Relaxed point defects in Pb2Se5 (P1)

Each is one defect in a periodic cell, named by the atoms that it adds and removes. Nearby atoms may have rearranged, and its site needn't be the most stable one. Unless it was free, the lattice is the bulk crystal's, which may come from another functional.

One interstitial Li atom (LiPb14Se35, charge +1), relaxed in r2SCAN+rVV10:
50
Lattice="-6.3061 6.6942 -6.3351 -8.6242 -4.8707 -6.2718 -11.4641 -0.3724 5.9264" pbc="T T T"
Se -15.143 1.278 -9.687
Se -17.466 1.52 -9.274
Se -12 1.384 -9.18
Se -17.079 -1.41 -7.056
Se -13.31 4.423 -7.083
Se -11.734 -1.541 -6.933
Se -7.897 4.157 -6.909
Pb -15.623 1.288 -6.583
Se -14.062 -1.342 -6.537
Pb -20.689 1.373 -6.518
Se -10.24 4.281 -6.493
Se -8.616 -1.525 -6.375
Pb -10.165 1.043 -6.327
Se -18.349 2.597 -5.047
Se -23.673 2.751 -4.955
Se -11.498 -3.337 -4.919
Se -12.954 2.398 -4.926
Se -7.526 2.287 -4.821
Pb -15.403 3.643 -3.684
Pb -20.884 3.935 -3.725
Pb -14.138 -2.112 -3.561
Pb -19.305 -2.018 -3.64
Pb -10.045 3.57 -3.556
Se -15.819 0.516 -3.536
Se -21.136 0.641 -3.546
Pb -4.818 3.51 -3.53
Pb -8.441 -2.303 -3.423
Se -10.403 0.358 -3.362
Se -11.85 6.278 -3.445
Se -4.935 0.263 -3.326
Se -18.13 0.956 -3.19
Se -12.742 0.72 -3.115
Se -7.264 0.567 -2.98
Li -17.748 -4.767 -1.029
Se -17.772 -1.974 -1.031
Se -12.443 -2.126 -0.94
Se -13.899 3.66 -0.866
Se -16.21 4.094 -0.464
Se -14.75 -2.028 -0.361
Pb -16.152 0.606 -0.364
Se -10.778 3.638 -0.346
Se -9.327 -2.233 -0.243
Pb -5.517 0.278 -0.161
Pb -10.949 0.371 -0.237
Pb -0.727 0.223 -0.091
Se -13.66 1.881 1.01
Se -8.186 1.573 1.154
Se -11.001 -0.227 2.74
Se -7.894 -0.288 3.015
Se -13.342 0.041 3.045

One interstitial Li atom (LiPb14Se35, charge -1), relaxed in r2SCAN+rVV10:
50
Lattice="-6.3061 6.6942 -6.3351 -8.6242 -4.8707 -6.2718 -11.4641 -0.3724 5.9264" pbc="T T T"
Se -17.501 1.453 -9.482
Se -15.11 1.214 -9.432
Se -12.043 1.298 -9.35
Se -17.191 -1.171 -7.304
Se -11.758 -1.371 -7.146
Se -7.911 4.411 -7.113
Se -14.083 -1.416 -6.632
Pb -20.95 1.385 -6.608
Se -10.231 4.286 -6.598
Pb -15.512 1.186 -6.48
Se -8.69 -1.559 -6.414
Pb -10.16 1.052 -6.363
Se -23.673 2.492 -5.252
Se -11.401 -3.593 -4.953
Se -12.868 2.33 -5.028
Se -18.236 2.434 -5.028
Se -7.483 2.277 -4.856
Li -6.165 -1.372 -4.247
Pb -19.282 -1.946 -3.784
Pb -20.643 3.807 -3.825
Pb -13.951 -2.2 -3.689
Pb -10.086 3.559 -3.676
Pb -15.443 3.731 -3.72
Pb -9.07 -2.389 -3.457
Pb -4.657 3.375 -3.51
Se -21.038 0.684 -3.319
Se -12.944 0.691 -3.27
Se -11.892 6.22 -3.264
Se -15.479 0.567 -3.24
Se -18.208 0.81 -3.242
Se -10.055 0.413 -3.103
Se -7.566 0.592 -3.119
Se -4.688 0.281 -3.029
Se -7.053 -2.152 -1.099
Se -12.43 -1.966 -1.093
Se -13.955 3.86 -1.115
Se -17.824 -1.814 -1.008
Se -16.263 3.786 -0.538
Pb -20.003 -5.127 -0.443
Se -9.318 -2.244 -0.362
Se -14.719 -2.088 -0.448
Pb -16.094 0.624 -0.386
Se -10.855 3.624 -0.403
Pb -5.46 0.163 -0.232
Pb -10.815 0.399 -0.216
Se -13.5 1.668 1.136
Se -8.125 1.524 1.225
Se -10.903 -0.318 2.945
Se -13.407 -0.009 2.893
Se -7.979 -0.116 3.009

One interstitial Li atom (LiPb14Se35, atomic moments summing to 0.6 μB), relaxed in r2SCAN+rVV10:
50
Lattice="-6.3061 6.6942 -6.3351 -8.6242 -4.8707 -6.2718 -11.4641 -0.3724 5.9264" pbc="T T T"
Se -15.105 1.277 -9.569
Se -17.479 1.468 -9.258
Se -12.088 1.39 -9.209
Se -13.331 4.456 -7.118
Se -17.062 -1.45 -7.03
Se -11.695 -1.563 -6.912
Se -7.896 4.166 -6.898
Se -14.034 -1.339 -6.581
Pb -15.58 1.278 -6.512
Pb -20.701 1.394 -6.476
Se -10.246 4.29 -6.512
Se -8.612 -1.51 -6.383
Pb -10.17 1.037 -6.312
Se -18.326 2.534 -5.013
Se -23.682 2.747 -4.964
Se -11.484 -3.347 -4.916
Se -12.945 2.375 -4.939
Se -7.504 2.283 -4.832
Pb -19.369 -1.993 -3.707
Pb -15.425 3.637 -3.686
Pb -20.909 3.933 -3.714
Pb -14.173 -2.078 -3.602
Pb -10.077 3.595 -3.584
Pb -4.857 3.568 -3.576
Se -21.056 0.684 -3.455
Pb -8.488 -2.254 -3.436
Se -15.693 0.524 -3.39
Se -11.84 6.29 -3.399
Se -4.904 0.253 -3.253
Se -10.339 0.385 -3.319
Se -12.799 0.68 -3.178
Se -18.262 0.894 -3.232
Se -7.264 0.552 -3.005
Se -17.786 -1.932 -1.108
Li -17.748 -4.78 -1.039
Se -12.462 -2.065 -1.024
Se -13.875 3.625 -0.857
Se -16.184 4.128 -0.498
Se -14.748 -2.042 -0.355
Pb -16.159 0.571 -0.37
Se -10.771 3.665 -0.402
Se -9.347 -2.241 -0.258
Pb -10.956 0.37 -0.271
Pb -5.539 0.269 -0.169
Pb -0.718 0.224 -0.075
Se -13.646 1.884 0.995
Se -8.185 1.597 1.112
Se -10.97 -0.237 2.759
Se -7.892 -0.336 3.036
Se -13.311 0.019 3.079
